Relaxed crystal structures

In3GaSb4 (P-43m), relaxed in HSE06+D3:
{"group": "P-43m", "cell": {"a": 6.34}, "sites": [["In", "3c", 0, 0.5, 0.5], ["Ga", "1a", 0, 0, 0], ["Sb", "4e", 0.2411, 0.2411, 0.2411]]}

Al2SbP (I-42d), relaxed in HSE06+D3:
{"group": "I-42d", "cell": {"a": 5.751, "c": 11.409}, "sites": [["Al", "8d", 0.2881, 0.25, 0.125], ["Sb", "4a", 0, 0, 0], ["P", "4b", 0, 0, 0.5]]}

CdGa4Sb4S (R3m), relaxed in HSE06+D3:
{"group": "R3m", "cell": {"a": 4.252, "c": 51.917}, "sites": [["Cd", "3a", 0, 0, 0], ["Ga", "3a", 0, 0, 0.1961], ["Ga", "3a", 0, 0, 0.3947], ["Ga", "3a", 0, 0, 0.5968], ["Ga", "3a", 0, 0, 0.7953], ["Sb", "3a", 0, 0, 0.1455], ["Sb", "3a", 0, 0, 0.5463], ["Sb", "3a", 0, 0, 0.7447], ["Sb", "3a", 0, 0, 0.9471], ["S", "3a", 0, 0, 0.3504]]}

CdGa4Sb4S (Cm), relaxed in HSE06+D3:
{"group": "Cm", "cell": {"a": 13.988, "b": 4.259, "c": 10.369, "beta": 119.15}, "sites": [["Cd", "2a", 0.014, 0, 0.021], ["Ga", "2a", 0.2022, 0, 0.792], ["Ga", "2a", 0.4095, 0, 0.5977], ["Ga", "2a", 0.6051, 0, 0.3902], ["Ga", "2a", 0.793, 0, 0.1955], ["Sb", "2a", 0.0045, 0, 0.7492], ["Sb", "2a", 0.2054, 0, 0.5406], ["Sb", "2a", 0.4007, 0, 0.3397], ["Sb", "2a", 0.7968, 0, 0.9478], ["S", "2a", 0.616, 0, 0.1706]]}

CuIn3Sb2Te2 (P-4m2), relaxed in HSE06+D3:
{"group": "P-4m2", "cell": {"a": 4.477, "c": 12.438}, "sites": [["Cu", "1a", 0, 0, 0], ["In", "1d", 0, 0, 0.5], ["In", "2f", 0.5, 0.5, 0.2376], ["Sb", "2g", 0, 0.5, 0.3685], ["Te", "2g", 0, 0.5, 0.8968]]}

CdSnSbP (Cc), relaxed in HSE06+D3:
{"group": "Cc", "cell": {"a": 8.704, "b": 8.715, "c": 7.337, "beta": 125.26}, "sites": [["Cd", "4a", 0, 0.149, 0], ["Sn", "4a", 0.0348, 0.3873, 0.5013], ["Sb", "4a", 0.1456, 0.1208, 0.75], ["P", "4a", 0.1442, 0.3816, 0.2515]]}

CdSbP (C2), relaxed in HSE06+D3:
{"group": "C2", "cell": {"a": 4.689, "b": 11.264, "c": 6.12, "beta": 112.01}, "sites": [["Cd", "2a", 0, 0, 0], ["Cd", "2b", 0, 0.3096, 0.5], ["Sb", "4c", 0.0215, 0.663, 0.7781], ["P", "4c", 0.1957, 0.3575, 0.1695]]}

CdSbP (I212121), relaxed in HSE06+D3:
{"group": "I2_12_12_1", "cell": {"a": 7.212, "b": 8.666, "c": 4.736}, "sites": [["Cd", "4c", 0, 0.25, 0.3585], ["Sb", "4a", 0.4794, 0, 0.25], ["P", "4b", 0.25, 0.1703, 0]]}

CuIn3Sb2Te2 (Fmm2), relaxed in HSE06+D3:
{"group": "Fmm2", "cell": {"a": 8.944, "b": 8.956, "c": 12.508}, "sites": [["Cu", "4a", 0, 0, 0], ["In", "4a", 0, 0, 0.4774], ["In", "8b", 0.25, 0.25, 0.2508], ["Sb", "8c", 0, 0.2257, 0.8783], ["Te", "8d", 0.2405, 0, 0.1118]]}
